Relaxed structures from a DFT study of interstitial N in Ga2O3 (C2/m); at a 3-fold site of O

They can include metastable forms, forms that only their symmetry keeps from distorting, and reference structures, such as a clean host or a free molecule. Many lattices were held, and may come from another functional. Learned potentials proposed many of the starting structures, and made any amorphous part.

A supercell with the defect (32 Ga, 1 N and 48 O atoms, net moment 1 μB), relaxed in r2SCAN:
81
Lattice="-7.5171 -1.5199 5.6388 -6.1283 7.5996 -0.0022 -4.7395 -7.5996 -5.6432" pbc="T T T"
O -8.785 -3.065 -5.267
Ga -6.957 -6.084 -4.574
Ga -6.924 -3.059 -4.598
O -5.027 -6.099 -4.27
O -11.169 -1.504 -4.231
Ga -10.141 -3.019 -3.983
Ga -10.129 -0.004 -3.971
O -7.337 -7.589 -3.402
O -7.307 -4.561 -3.446
O -7.298 -1.532 -3.441
O -9.689 -6.086 -2.213
O -9.673 -3.036 -2.199
O -3.598 -1.507 -2.198
O -9.635 0.001 -2.219
O -9.704 3.069 -2.235
Ga -6.835 -4.557 -1.681
Ga -12.93 -3.067 -1.676
Ga -6.873 -1.523 -1.656
Ga -12.941 -0.009 -1.654
Ga -6.782 1.524 -1.703
O -11.972 -4.607 -1.397
O -5.862 -3.032 -1.375
O -11.951 -1.536 -1.389
O -11.969 1.53 -1.424
O -5.874 -0.022 -1.329
O -5.839 3.046 -1.342
Ga -10.035 -7.606 -1.056
Ga -10.072 -4.572 -1.058
Ga -10.071 1.554 -1.106
Ga -3.947 -3.023 -1.049
Ga -10.056 -1.508 -1.047
Ga -3.955 0.002 -1.026
O -8.166 -4.582 -0.371
O -14.258 -3.048 -0.356
O -14.279 -0.016 -0.359
O -8.152 1.591 -0.425
O -8.174 4.606 -0.363
O -8.182 -1.501 -0.299
O -2.054 0.001 -0.275
O -10.28 0.092 0.229
O -10.208 -6.096 0.336
O -10.227 -3.051 0.347
O -16.33 -1.528 0.342
O -10.217 3.072 0.314
O -4.12 -1.505 0.362
O -4.11 1.507 0.381
Ga -8.332 0.165 0.877
Ga -8.306 -3.158 1.002
Ga -14.44 -1.54 1.04
Ga -14.436 1.468 1.034
Ga -8.32 3.125 1.01
Ga -8.362 6.107 1.087
O -12.546 -4.569 1.358
O -6.399 -3.078 1.375
O -12.528 -1.518 1.359
O -6.482 0.001 1.413
O -12.526 1.511 1.353
O -6.415 3.071 1.376
Ga -11.548 -6.09 1.629
Ga -11.558 -3.049 1.66
Ga -5.463 -1.523 1.662
Ga -11.505 -0.004 1.65
Ga -5.455 1.524 1.668
Ga -11.51 3.017 1.66
O -8.691 1.637 2.138
O -8.686 -4.664 2.201
O -14.815 -0.033 2.187
O -8.716 4.592 2.211
O -9.198 -0.809 2.28
N -8.64 -1.99 2.517
O -11.026 3.011 3.432
O -11.092 6.067 3.429
O -11.258 0.012 3.471
Ga -8.252 1.467 3.912
Ga -14.353 3.023 3.966
Ga -8.081 -1.63 4.285
O -7.21 -0.024 4.271
O -13.25 4.426 4.431
Ga -11.453 1.522 4.62
Ga -11.364 4.527 4.586
O -9.545 1.478 5.268

A supercell with the defect (32 Ga, 1 N and 48 O atoms, net moment 1 μB), relaxed in HSE06:
81
Lattice="-7.5171 -1.5199 5.6388 -6.1283 7.5996 -0.0022 -4.7395 -7.5996 -5.6432" pbc="T T T"
O -8.783 -3.067 -5.26
Ga -6.954 -6.085 -4.572
Ga -6.924 -3.059 -4.596
O -5.022 -6.096 -4.273
O -11.16 -1.505 -4.237
Ga -4.038 -4.569 -4.009
Ga -10.144 -3.02 -3.986
Ga -10.136 -0.002 -3.973
O -7.315 -7.59 -3.399
O -7.286 -4.562 -3.444
O -7.277 -1.532 -3.438
O -9.716 -6.086 -2.213
O -9.698 -3.035 -2.2
O -3.621 -1.51 -2.197
O -9.662 0.003 -2.221
O -9.729 3.065 -2.234
Ga -6.834 -4.556 -1.678
Ga -12.927 -3.064 -1.67
Ga -6.865 -1.524 -1.655
Ga -6.778 1.522 -1.699
Ga -12.94 -0.008 -1.65
O -11.977 -4.603 -1.39
O -5.868 -3.034 -1.37
O -11.958 -1.533 -1.384
O -11.98 1.531 -1.418
O -5.877 -0.022 -1.33
O -5.839 3.04 -1.343
Ga -10.041 -7.606 -1.055
Ga -10.076 -4.57 -1.059
Ga -10.08 1.552 -1.104
Ga -3.949 -3.026 -1.047
Ga -10.06 -1.507 -1.048
Ga -3.958 0 -1.028
O -8.17 -4.575 -0.377
O -14.265 -3.047 -0.366
O -14.284 -0.013 -0.366
O -8.153 1.585 -0.434
O -8.173 4.597 -0.37
O -8.184 -1.496 -0.313
O -2.052 -0.003 -0.277
O -10.283 0.094 0.236
O -10.208 -6.095 0.347
O -10.214 3.073 0.326
O -10.226 -3.052 0.356
O -16.329 -1.526 0.354
O -4.116 -1.506 0.372
O -4.106 1.505 0.387
Ga -8.323 0.17 0.868
Ga -8.305 -3.16 1.007
Ga -14.439 -1.541 1.042
Ga -14.436 1.467 1.039
Ga -8.316 3.127 1.018
Ga -8.357 6.108 1.091
O -12.543 -4.568 1.355
O -6.394 -3.075 1.371
O -12.524 -1.52 1.354
O -6.471 0.002 1.403
O -12.522 1.511 1.35
O -6.405 3.071 1.369
Ga -11.515 -0.004 1.648
Ga -11.563 -3.048 1.66
Ga -5.465 -1.523 1.661
Ga -5.456 1.525 1.665
Ga -11.519 3.018 1.657
O -8.66 1.637 2.14
O -8.66 -4.664 2.208
O -14.79 -0.034 2.189
O -8.689 4.595 2.214
O -9.181 -0.813 2.261
N -8.631 -1.977 2.51
O -11.05 3.012 3.428
O -11.115 6.067 3.429
O -11.261 0.006 3.466
Ga -8.243 1.468 3.915
Ga -14.343 3.018 3.973
Ga -8.086 -1.631 4.282
O -7.218 -0.027 4.278
O -13.257 4.43 4.431
Ga -11.45 1.518 4.613
Ga -11.371 4.526 4.583
O -9.547 1.479 5.258

A supercell with the defect (32 Ga, 1 N and 48 O atoms, net moment 1 μB), relaxed in PBEsol:
81
Lattice="-7.5171 -1.5199 5.6388 -6.1283 7.5996 -0.0022 -4.7395 -7.5996 -5.6432" pbc="T T T"
O -8.783 -3.067 -5.269
Ga -6.955 -6.085 -4.569
Ga -6.923 -3.06 -4.596
O -5.024 -6.098 -4.266
O -11.165 -1.505 -4.228
Ga -10.138 -3.019 -3.983
Ga -10.129 -0.003 -3.97
O -7.346 -7.59 -3.4
O -7.315 -4.562 -3.445
O -7.305 -1.532 -3.442
O -9.683 -6.084 -2.212
O -9.667 -3.036 -2.199
O -3.595 -1.508 -2.198
O -9.629 0.002 -2.219
O -9.701 3.069 -2.234
Ga -6.84 -4.558 -1.68
Ga -12.929 -3.069 -1.677
Ga -6.874 -1.525 -1.659
Ga -12.943 -0.01 -1.655
Ga -6.778 1.522 -1.707
O -11.974 -4.609 -1.398
O -5.867 -3.034 -1.374
O -11.955 -1.536 -1.39
O -11.975 1.53 -1.423
O -5.877 -0.024 -1.33
O -5.838 3.043 -1.345
Ga -10.038 -7.606 -1.058
Ga -10.074 -4.57 -1.06
Ga -10.058 -1.508 -1.05
Ga -10.076 1.555 -1.11
Ga -3.95 -3.024 -1.05
Ga -3.957 0 -1.028
O -8.168 -4.577 -0.366
O -14.258 -3.048 -0.357
O -14.28 -0.014 -0.358
O -8.15 1.595 -0.43
O -8.173 4.605 -0.362
O -8.181 -1.498 -0.3
O -2.052 0 -0.27
O -10.282 0.09 0.228
O -10.21 -6.094 0.335
O -10.23 -3.047 0.346
O -16.331 -1.528 0.341
O -10.216 3.07 0.314
O -4.121 -1.507 0.361
O -4.109 1.506 0.378
Ga -8.322 0.169 0.864
Ga -8.309 -3.15 1.016
Ga -14.441 -1.54 1.041
Ga -14.437 1.471 1.037
Ga -8.316 3.126 1.014
Ga -8.36 6.107 1.091
O -12.545 -4.569 1.358
O -6.397 -3.076 1.379
O -12.529 -1.518 1.358
O -6.476 0.004 1.413
O -12.525 1.515 1.355
O -6.409 3.072 1.376
Ga -11.548 -6.089 1.63
Ga -11.512 -0.002 1.646
Ga -11.561 -3.048 1.661
Ga -5.463 -1.522 1.664
Ga -5.451 1.526 1.669
Ga -11.509 3.018 1.661
O -8.69 1.635 2.135
O -8.696 -4.662 2.205
O -14.821 -0.032 2.186
O -8.722 4.592 2.211
O -9.186 -0.793 2.282
N -8.649 -1.979 2.522
O -11.015 3.009 3.43
O -11.086 6.068 3.428
O -11.253 0.007 3.467
Ga -8.25 1.462 3.908
Ga -14.353 3.02 3.966
Ga -8.079 -1.638 4.288
O -7.212 -0.028 4.274
O -13.249 4.419 4.436
Ga -11.45 1.52 4.615
Ga -11.363 4.526 4.58
O -9.543 1.476 5.267

A supercell with the defect (32 Ga, 1 N and 48 O atoms, net moment 1 μB), relaxed in RPBE:
81
Lattice="-7.5171 -1.5199 5.6388 -6.1283 7.5996 -0.0022 -4.7395 -7.5996 -5.6432" pbc="T T T"
O -8.79 -3.066 -5.276
Ga -6.964 -6.085 -4.562
Ga -6.929 -3.062 -4.59
O -5.029 -6.101 -4.256
O -11.174 -1.502 -4.212
Ga -10.134 -3.016 -3.98
Ga -10.118 -0.004 -3.963
O -7.392 -7.591 -3.396
O -7.361 -4.563 -3.439
O -7.352 -1.533 -3.439
O -9.629 -6.081 -2.22
O -9.618 -3.035 -2.204
O -3.553 -1.505 -2.207
O -9.575 -0.001 -2.22
O -9.651 3.072 -2.243
Ga -6.841 -4.56 -1.683
Ga -12.933 -3.073 -1.684
Ga -6.886 -1.526 -1.663
Ga -12.944 -0.012 -1.661
Ga -6.78 1.524 -1.711
O -11.967 -4.613 -1.411
O -5.861 -3.032 -1.388
O -11.946 -1.54 -1.405
O -11.961 1.527 -1.442
O -5.841 3.052 -1.351
O -5.876 -0.027 -1.334
Ga -10.023 -7.602 -1.07
Ga -10.064 -4.571 -1.07
Ga -3.944 -3.021 -1.06
Ga -10.05 -1.511 -1.054
Ga -10.059 1.557 -1.12
Ga -3.951 0.002 -1.037
O -8.156 -4.582 -0.359
O -8.139 1.598 -0.416
O -8.167 4.614 -0.353
O -14.244 -3.049 -0.346
O -8.171 -1.504 -0.281
O -14.267 -0.017 -0.349
O -2.046 0.005 -0.27
O -10.288 0.086 0.22
O -10.216 -6.094 0.32
O -10.238 -3.046 0.335
O -16.341 -1.529 0.327
O -4.133 -1.504 0.349
O -10.226 3.069 0.298
O -4.121 1.507 0.369
Ga -8.333 0.163 0.881
Ga -8.312 -3.149 1.015
Ga -14.449 -1.54 1.048
Ga -14.444 1.472 1.042
Ga -8.325 3.125 1.016
Ga -8.371 6.107 1.095
O -12.551 -4.572 1.37
O -6.4 -3.081 1.393
O -12.538 -1.518 1.369
O -6.488 0.005 1.436
O -12.533 1.518 1.362
O -6.42 3.074 1.394
Ga -11.539 -6.092 1.629
Ga -11.509 -0.002 1.645
Ga -11.557 -3.049 1.66
Ga -5.461 -1.522 1.664
Ga -5.448 1.527 1.673
Ga -11.497 3.016 1.667
O -8.748 1.636 2.14
O -8.749 -4.662 2.204
O -14.869 -0.031 2.192
O -8.772 4.59 2.215
O -9.216 -0.806 2.304
N -8.65 -1.991 2.534
O -10.969 3.008 3.428
O -11.039 6.069 3.419
O -11.245 0.017 3.466
Ga -8.263 1.461 3.905
Ga -14.367 3.027 3.955
Ga -8.064 -1.634 4.297
O -7.199 -0.02 4.262
O -13.238 4.414 4.431
Ga -11.452 1.526 4.617
Ga -11.348 4.528 4.57
O -9.535 1.474 5.28
